Relaxed point defects in BN4S4F3 (P21/c)

Each is one defect in a periodic cell, named by the atoms that it adds and removes. Nearby atoms may have rearranged, and its site needn't be the most stable one. Unless it was free, the lattice is the bulk crystal's, which may come from another functional.

F in place of one S atom (B8F25N32S31, charge -1), loosely relaxed in r2SCAN+rVV10:
96
Lattice="5.9682 0 -10.589 6.8904 -10.1225 -0.0413 -6.8904 -10.1225 0.0413" pbc="T T T"
S 8.865 -6.772 -10.005
S 1.916 -6.649 -10.009
F 5.854 -18.477 -9.689
N 7.614 -15.79 -9.71
S 1.169 -10.789 -9.653
S 8.066 -10.839 -9.656
F 5.929 -8.365 -9.696
N 7.721 -5.71 -9.748
N -0.28 -10.524 -8.892
N 6.623 -10.54 -8.892
N 2.86 -7.136 -8.875
N 9.781 -7.201 -8.83
S 6.464 -5.512 -8.809
S 6.385 -15.649 -8.73
N 9.242 -10.683 -8.592
N 2.347 -10.624 -8.592
S 5.783 -11.915 -8.494
B -0.711 -9.068 -8.489
B 6.202 -9.076 -8.519
S 5.795 -1.786 -8.519
F 3.86 -14.228 -8.287
F 1.688 -13.477 -8.061
F 3.886 -4.083 -8.126
F 8.582 -13.498 -8.028
F 7.265 -8.45 -7.853
F 0.372 -8.433 -7.863
F 5.076 -9.163 -7.703
F -1.8 -9.176 -7.628
B 2.789 -14.064 -7.407
S 3.177 -16.899 -7.287
S 3.155 -6.814 -7.348
N 6.636 -5.581 -7.273
B 2.76 -3.985 -7.316
N 6.595 -15.752 -7.2
S 9.388 -10.562 -7.056
S 2.507 -10.496 -7.06
N -0.77 -12.286 -6.973
N 6.102 -12.332 -7
N 2.362 -15.504 -6.935
N 2.342 -5.439 -6.907
F 3.131 -13.268 -6.323
S 0.922 -15.757 -6.158
N 8.139 -10.796 -6.121
N 1.256 -10.712 -6.12
S 0.903 -5.709 -6.116
F 3.03 -3.249 -6.149
S 7.029 -11.896 -5.84
S 0.156 -11.815 -5.823
S 5.839 -8.495 -4.773
S -1.089 -8.389 -4.755
N 4.712 -9.579 -4.505
N -2.191 -9.495 -4.46
F 2.841 -17.204 -4.359
S 5.062 -4.373 -4.371
F 2.952 -6.891 -4.339
F 5.43 -14.229 -4.011
N 2.798 -14.893 -3.807
S 3.459 -9.782 -3.563
N 6.739 -8.016 -3.608
N -0.16 -7.924 -3.609
N 3.632 -4.69 -3.592
S -3.457 -9.686 -3.535
B 3.018 -16.294 -3.279
N -0.626 -14.592 -3.289
S 2.67 -13.493 -3.317
N -0.311 -4.599 -3.307
B 3.258 -6.161 -3.182
S 2.788 -3.324 -3.161
F 7.834 -11.046 -2.962
F 0.796 -11.005 -2.947
F 5.689 -11.861 -2.773
F -1.365 -11.762 -2.673
F -2.606 -6.43 -2.686
F 4.365 -6.754 -2.562
F 2.033 -16.56 -2.292
F 2.176 -6.091 -2.313
S 0.148 -18.496 -2.053
B 6.729 -11.217 -2.122
B -0.276 -11.115 -2.071
S 0.152 -8.294 -2.104
N 3.616 -9.657 -2.03
N -3.32 -9.505 -2.007
N 3.185 -12.98 -1.924
S -0.415 -14.708 -1.761
N 6.244 -9.776 -1.706
N -0.699 -9.655 -1.68
S -0.424 -4.751 -1.727
N -3.756 -13.058 -1.629
S 4.787 -9.537 -0.96
F 0.067 -11.82 -0.909
S -2.146 -9.333 -0.94
N -1.602 -4.329 -0.863
F 0.196 -1.796 -0.924
N -1.648 -14.54 -0.786
S 3.949 -13.61 -0.634
S -2.808 -13.496 -0.482
